Relaxed surfaces of Cs3TiF7 (P4/mbm)

Miller indices refer to the conventional cell with roughly a = 8.3 Å, c = 6.3 Å. A slab's termination, or an adsorbate's site, needn't be the most stable one. Unless it was free, the lattice is the bulk crystal's, which may come from another functional.

A (001) slab (12 Cs, 28 F and 4 Ti atoms), relaxed in r2SCAN+rVV10:
44
Lattice="8.284 0 0 0 8.284 0 0 0 28.9258" pbc="T T F"
Cs 2.782 1.918 8.336
Cs 5.502 6.366 8.336
F 4.142 4.142 8.452
F 5.127 0.828 9.901
F 3.157 7.456 9.901
F 0.861 3.117 9.999
F 7.423 5.167 9.999
Ti 4.142 0 11.261
F 2.877 1.38 11.274
Ti 0 4.142 11.288
F 5.407 6.904 11.274
F 6.919 2.877 11.386
F 1.364 5.407 11.386
Cs 0 0 11.52
Cs 4.142 4.142 11.453
F 5.104 0.894 12.598
F 3.18 7.39 12.598
F 0.902 3.186 12.665
F 7.382 5.098 12.665
F 0 0 14.402
Cs 2.591 1.55 14.468
Cs 6.733 2.592 14.458
F 4.142 4.142 14.523
Cs 1.551 5.692 14.458
Cs 5.693 6.734 14.468
F 5.044 0.956 16.261
F 0.962 3.248 16.328
F 7.322 5.036 16.328
F 3.24 7.328 16.261
Cs 4.142 4.142 17.405
Cs 0 0 17.472
F 2.778 1.265 17.54
F 5.506 7.019 17.54
Ti 4.142 0 17.638
F 7.019 2.762 17.651
Ti 0 4.142 17.665
F 1.265 5.522 17.651
F 5.003 1.025 18.927
F 3.281 7.259 18.927
F 0.985 3.314 19.025
F 7.299 4.97 19.025
F 0 0 20.474
Cs 6.924 2.224 20.59
Cs 1.36 6.06 20.59

A (100) slab (12 Cs, 28 F and 4 Ti atoms), relaxed in r2SCAN+rVV10:
44
Lattice="6.2729 0 0 0 8.284 0 0 0 31.9441" pbc="T T F"
Cs 3.136 6.579 8.254
F 0 6.776 8.389
F 1.343 0.802 8.702
F 4.929 0.802 8.702
Ti 0 8.208 9.619
Cs 0 4.152 10.039
F 3.136 4.344 9.954
F 1.337 7.295 10.597
F 4.936 7.295 10.597
F 0 1.257 10.948
Cs 3.136 1.629 11.171
Cs 3.136 5.831 12.438
F 0 5.55 12.682
F 1.317 3.266 12.962
F 4.956 3.266 12.962
Cs 0 0.1 13.839
F 3.136 0.117 13.868
Ti 0 4.172 13.947
F 1.346 5.059 14.888
F 4.927 5.059 14.888
F 0 2.827 15.237
Cs 3.136 2.603 15.451
Cs 3.136 6.745 16.493
F 0 6.969 16.707
F 1.346 0.917 17.056
F 4.927 0.917 17.056
Ti 0 0.03 17.997
Cs 0 4.242 18.105
F 3.136 4.259 18.076
F 1.317 7.408 18.982
F 4.956 7.408 18.982
F 0 1.408 19.262
Cs 3.136 1.689 19.506
Cs 3.136 5.771 20.773
F 0 5.399 20.996
F 1.337 3.153 21.347
F 4.936 3.153 21.347
Cs 0 0.01 21.905
F 3.136 0.202 21.99
Ti 0 4.066 22.325
F 1.343 4.944 23.242
F 4.929 4.944 23.242
F 0 2.634 23.555
Cs 3.136 2.437 23.69

A (111) slab (18 Cs, 42 F and 6 Ti atoms), relaxed in r2SCAN+rVV10 with the first 26 atoms held:
66
Lattice="10.391 0 0 3.7869 9.6764 0 0 0 29.2238" pbc="T T F"
Cs 3.302 2.254 12.471
Cs 6.446 5.259 12.471
Cs 10.391 7.092 12.471
Cs 3.945 8.925 12.471
F 3.37 5.846 12.742
F 5.551 0.242 13.246
F 8.15 0.43 13.7
F 6.673 2.594 13.7
Cs 9.748 3.107 14.093
F 1.409 0.961 14.612
Ti 6.604 0.961 14.612
F 4.355 4.256 14.612
F 12.148 4.745 14.567
Ti 3.302 5.8 14.612
F 8.498 5.8 14.612
F 12.64 7.343 14.612
F 4.848 6.854 14.657
Cs 7.247 8.492 15.131
F 5.059 1.493 15.524
F 10.323 9.005 15.524
F 7.658 1.68 15.978
F 3.234 5.753 16.482
Cs 2.66 2.675 16.753
Cs 6.604 4.507 16.753
Cs 10.549 6.34 16.753
Cs 13.693 9.346 16.753
F 6.962 8.297 8.474
Cs 0.152 0.04 8.59
Cs 7.182 4.965 8.59
F 9.164 2.709 8.866
F 1.41 2.905 9.277
F 10.308 5.093 9.277
Cs 3.029 5.614 9.84
Ti 10.303 3.486 10.179
F 5.31 3.749 10.305
F 5.504 7.302 10.288
Ti 7.101 8.392 10.319
F 12.515 8.417 10.305
F 8.613 9.424 10.325
F 2.252 0.249 10.437
F 8.142 6.845 10.437
Cs 7.142 1.328 10.796
F 10.213 1.851 11.126
F 8.748 3.998 11.126
F 11.358 4.206 11.556
F 6.99 8.317 12.204
F 9.965 3.255 17.075
F 5.496 7.297 17.58
F 8.073 7.476 17.953
F 6.601 9.631 17.953
Cs 5.882 0.469 18.355
F 4.947 3.343 18.826
F 12.005 8.226 18.826
F 10.887 1.637 18.913
F 8.31 2.126 18.907
Ti 9.894 3.207 18.949
F 8.794 4.704 18.913
Ti 6.584 8.04 18.947
F 11.425 4.252 19.024
Cs 3.443 5.896 19.328
F 6.452 6.386 19.837
F 4.996 8.519 19.837
F 7.672 8.782 20.226
Cs 9.334 0.071 20.828
F 9.722 3.089 20.818
Cs 6.77 3.829 20.828

A (101) slab (18 Cs, 42 F and 6 Ti atoms), relaxed in r2SCAN+rVV10 with the first 34 atoms held:
66
Lattice="8.284 0 0 0 10.391 0 0 0 33.0077" pbc="T T F"
F 7.358 5.817 12.822
F 6.963 3.218 13.113
F 5.068 0.901 13.191
Cs 5.711 8.216 13.263
F 0.926 4.34 13.94
Cs 1.569 7.416 13.869
F 2.821 2.023 14.018
F 3.216 9.815 14.309
Cs 0 0.97 14.816
Ti 4.142 0.97 14.816
F 4.142 6.165 14.816
F 5.068 2.515 15.322
F 5.463 10.307 15.614
F 7.358 7.99 15.691
Cs 6.715 4.914 15.763
F 3.216 1.038 16.441
Cs 2.573 4.114 16.369
F 1.321 9.112 16.519
F 0.926 6.513 16.81
F 0 2.863 17.316
Ti 0 8.059 17.316
Cs 4.142 8.059 17.316
F 7.358 9.604 17.823
F 6.963 7.005 18.114
F 5.068 4.688 18.192
Cs 5.711 1.612 18.264
Cs 1.569 0.812 18.87
F 0.926 8.127 18.941
F 2.821 5.81 19.019
F 3.216 3.211 19.31
Cs 0 4.756 19.817
Ti 4.142 4.756 19.817
F 4.142 9.952 19.817
F 5.068 6.302 20.323
F 5.181 7.773 8.325
F 2.71 8.72 9.182
F 3.256 6.138 9.411
Ti 4.139 7.683 9.801
Cs 0.012 7.277 9.862
F 4.986 9.31 10.446
F 7.34 4.207 10.708
F 5.493 6.722 10.708
Cs 6.797 1.113 10.803
Cs 2.523 0.258 11.43
F 3.253 7.719 11.539
F 1.35 5.312 11.563
F 0.898 2.678 11.828
F 0.007 9.512 12.183
Ti 0.009 4.259 12.292
Cs 4.178 4.594 12.335
F 5.468 3.724 20.626
F 7.348 1.32 20.689
Cs 6.744 8.706 20.756
Cs 2.522 7.89 21.335
F 3.207 4.87 21.433
F 1.24 2.491 21.51
F 0.952 10.265 21.768
F 0.096 6.494 22.115
Cs 4.128 1.612 22.314
Ti 8.247 1.376 22.364
F 7.316 2.922 22.855
F 6.909 0.285 23.043
Cs 5.869 5.394 23.205
F 0.985 1.448 23.887
Cs 1.478 4.457 23.869
F 4.029 3.71 24.155

A (110) slab (12 Cs, 28 F and 4 Ti atoms), relaxed in r2SCAN+rVV10 with the first 12 atoms held:
44
Lattice="6.2729 0 0 0 11.7153 0 0 0 28.0953" pbc="T T F"
F 1.337 8.786 12.429
F 4.936 8.786 12.429
F 0 2.929 12.988
Cs 3.136 2.929 13.338
Cs 0 0 14.048
F 3.136 0 14.048
Cs 0 5.858 14.048
F 3.136 5.858 14.048
Cs 3.136 8.786 14.757
F 0 8.786 15.108
F 1.337 2.929 15.666
F 4.936 2.929 15.666
F 3.136 0.412 8.458
Cs 0 11.643 8.527
Cs 3.136 3.014 8.927
F 0 2.974 9.227
F 1.322 8.898 9.801
F 4.951 8.898 9.801
F 1.331 1.666 11.074
F 4.942 1.666 11.074
Ti 0 2.985 11.115
F 1.36 4.266 11.142
F 4.913 4.266 11.142
F 0 6.944 11.113
Ti 0 8.794 11.101
Cs 3.136 11.002 11.137
Cs 3.136 6.663 11.189
F 0 10.683 11.235
Cs 3.136 0.806 16.906
F 0 4.825 16.86
F 0 1.087 16.983
Ti 0 2.936 16.994
Cs 3.136 5.144 16.958
F 1.331 7.523 17.021
F 4.942 7.523 17.021
Ti 0 8.843 16.981
F 1.36 10.123 16.953
F 4.913 10.123 16.953
F 1.322 3.04 18.294
F 4.951 3.04 18.294
F 0 8.832 18.868
Cs 3.136 8.872 19.168
Cs 0 5.785 19.569
F 3.136 6.27 19.637

A (201) slab (18 Cs, 42 F and 6 Ti atoms), relaxed in r2SCAN+rVV10 with the first 24 atoms held:
66
Lattice="8.284 0 0 0 15.034 0 0 0 26.7494" pbc="T T F"
F 4.142 5.57 11.646
F 0 13.087 11.646
F 5.068 0.065 11.865
F 7.358 7.582 11.865
F 2.821 1.398 12.272
F 1.321 8.915 12.272
Cs 6.715 4.705 12.956
Cs 5.711 12.222 12.956
F 5.068 2.296 13.338
F 7.358 9.813 13.338
Cs 0 0.67 13.375
Ti 4.142 0.67 13.375
F 0.926 6.561 13.411
Ti 0 8.187 13.375
Cs 4.142 8.187 13.375
F 3.216 14.078 13.411
Cs 2.573 4.152 13.794
Cs 1.569 11.669 13.794
F 6.963 7.459 14.477
F 5.463 14.976 14.477
F 3.216 1.275 14.884
F 0.926 8.792 14.884
F 0 3.287 15.103
F 4.142 10.805 15.103
F 7.278 2.525 8.452
F 5.2 9.767 8.494
F 4.299 0.434 8.808
F 1.383 3.849 8.892
F 2.804 11.163 8.86
Cs 6.754 14.621 9.354
Cs 5.584 6.956 9.596
F 0.925 1.417 9.926
Ti 0.025 3.038 9.868
F 7.378 4.715 9.934
Ti 4.163 10.433 9.87
F 5.184 12.011 9.887
Cs 4.155 2.846 9.954
F 3.235 8.789 9.965
Cs 8.244 10.631 10.226
Cs 2.59 13.964 10.23
Cs 1.643 6.366 10.456
F 7.013 2.314 11.043
F 5.443 9.674 11.067
F 0.923 3.64 11.448
F 3.264 11.06 11.42
F 5.065 5.218 15.301
F 7.406 12.831 15.33
F 2.871 6.543 15.707
F 1.301 14.217 15.683
Cs 5.785 2.491 16.293
Cs 6.732 9.927 16.52
Cs 4.102 13.26 16.523
F 7.377 0.068 16.785
F 3.236 4.142 16.816
Cs 0.013 6.011 16.795
F 5.067 7.44 16.823
Ti 4.167 5.82 16.882
F 1.042 11.88 16.862
Ti 0.021 13.459 16.88
Cs 1.442 1.902 17.153
Cs 2.612 9.27 17.395
F 5.525 5.008 17.857
F 0.157 8.423 17.941
F 6.946 12.728 17.889
F 3.136 6.333 18.297
F 1.058 14.124 18.256
